Relaxed crystal structures

W2N3 (P63/mmc), relaxed in r2SCAN+rVV10:
{"group": "P6_3/mmc", "cell": {"a": 2.89, "c": 15.389}, "sites": [["W", "4f", "1/3", "2/3", 0.6552], ["N", "2c", "1/3", "2/3", 0.25], ["N", "4f", "1/3", "2/3", 0.0831]]}

W2As3 (C2/m), relaxed in r2SCAN+rVV10:
{"group": "C2/m", "cell": {"a": 13.281, "b": 3.307, "c": 9.57, "beta": 124.68}, "sites": [["W", "4i", 0.1529, 0, 0.3726], ["W", "4i", 0.2523, 0, 0.1275], ["As", "4i", 0.0848, 0, 0.8132], ["As", "4i", 0.3763, 0, 0.4543], ["As", "4i", 0.3944, 0, 0.8688]]}

TaNb2W2 (Cmcm), relaxed in r2SCAN+rVV10:
{"group": "Cmcm", "cell": {"a": 3.227, "b": 22.854, "c": 4.584}, "sites": [["Ta", "4c", 0, 0.1477, 0.25], ["Nb", "4c", 0, 0.7525, 0.25], ["Nb", "4c", 0, 0.9502, 0.25], ["W", "4c", 0, 0.351, 0.25], ["W", "4c", 0, 0.5494, 0.25]]}

TaNb2W2 (I4/mmm), relaxed in r2SCAN+rVV10:
{"group": "I4/mmm", "cell": {"a": 3.229, "c": 16.2}, "sites": [["Ta", "2a", 0, 0, 0], ["W", "4e", 0, 0, 0.4], ["Nb", "4e", 0, 0, 0.1968]]}

Nb3WMo (C2/m), relaxed in r2SCAN+rVV10:
{"group": "C2/m", "cell": {"a": 13.354, "b": 4.546, "c": 5.616, "beta": 98.04}, "sites": [["Nb", "4i", 0.0043, 0, 0.2523], ["Nb", "4i", 0.2019, 0, 0.6501], ["Nb", "4i", 0.3955, 0, 0.0482], ["W", "4i", 0.4029, 0, 0.5485], ["Mo", "4i", 0.1994, 0, 0.152]]}

Ta3W2 (I4/mmm), relaxed in r2SCAN+rVV10:
{"group": "I4/mmm", "cell": {"a": 3.232, "c": 16.188}, "sites": [["Ta", "2a", 0, 0, 0], ["Ta", "4e", 0, 0, 0.1962], ["W", "4e", 0, 0, 0.4001]]}

Nb3WMo (I4mm), relaxed in r2SCAN+rVV10:
{"group": "I4mm", "cell": {"a": 3.226, "c": 16.209}, "sites": [["Nb", "2a", 0, 0, 0], ["Nb", "2a", 0, 0, 0.1958], ["Nb", "2a", 0, 0, 0.8027], ["W", "2a", 0, 0, 0.3995], ["Mo", "2a", 0, 0, 0.5993]]}
